Relaxed crystal structures

Nb2O5 (C2/c), no spin, relaxed in r2SCAN:
{"group": "C2/c", "cell": {"a": 12.795, "b": 4.893, "c": 5.579, "beta": 104.56}, "sites": [["Nb", "8f", 0.1403, 0.2423, 0.251], ["O", "4e", 0, 0.1057, 0.25], ["O", "8f", 0.1099, 0.4453, 0.9733], ["O", "8f", 0.2945, 0.43, 0.3719]]}

Ta2O5 (C2/c), no spin, relaxed in r2SCAN:
{"group": "C2/c", "cell": {"a": 12.819, "b": 4.867, "c": 5.535, "beta": 103.81}, "sites": [["Ta", "8f", 0.1403, 0.2463, 0.2655], ["O", "4e", 0, 0.1033, 0.25], ["O", "8f", 0.1102, 0.4454, 0.9752], ["O", "8f", 0.2951, 0.4295, 0.3724]]}

Ra2Ta5O9 (P4/mmm), relaxed in r2SCAN:
{"group": "P4/mmm", "cell": {"a": 4.191, "c": 12.35}, "sites": [["Ra", "2g", 0, 0, 0.1692], ["Ta", "1c", 0.5, 0.5, 0], ["Ta", "2e", 0, 0.5, 0.5], ["Ta", "2h", 0.5, 0.5, 0.3403], ["O", "1b", 0, 0, 0.5], ["O", "2f", 0, 0.5, 0], ["O", "2h", 0.5, 0.5, 0.1605], ["O", "4i", 0, 0.5, 0.3288]]}
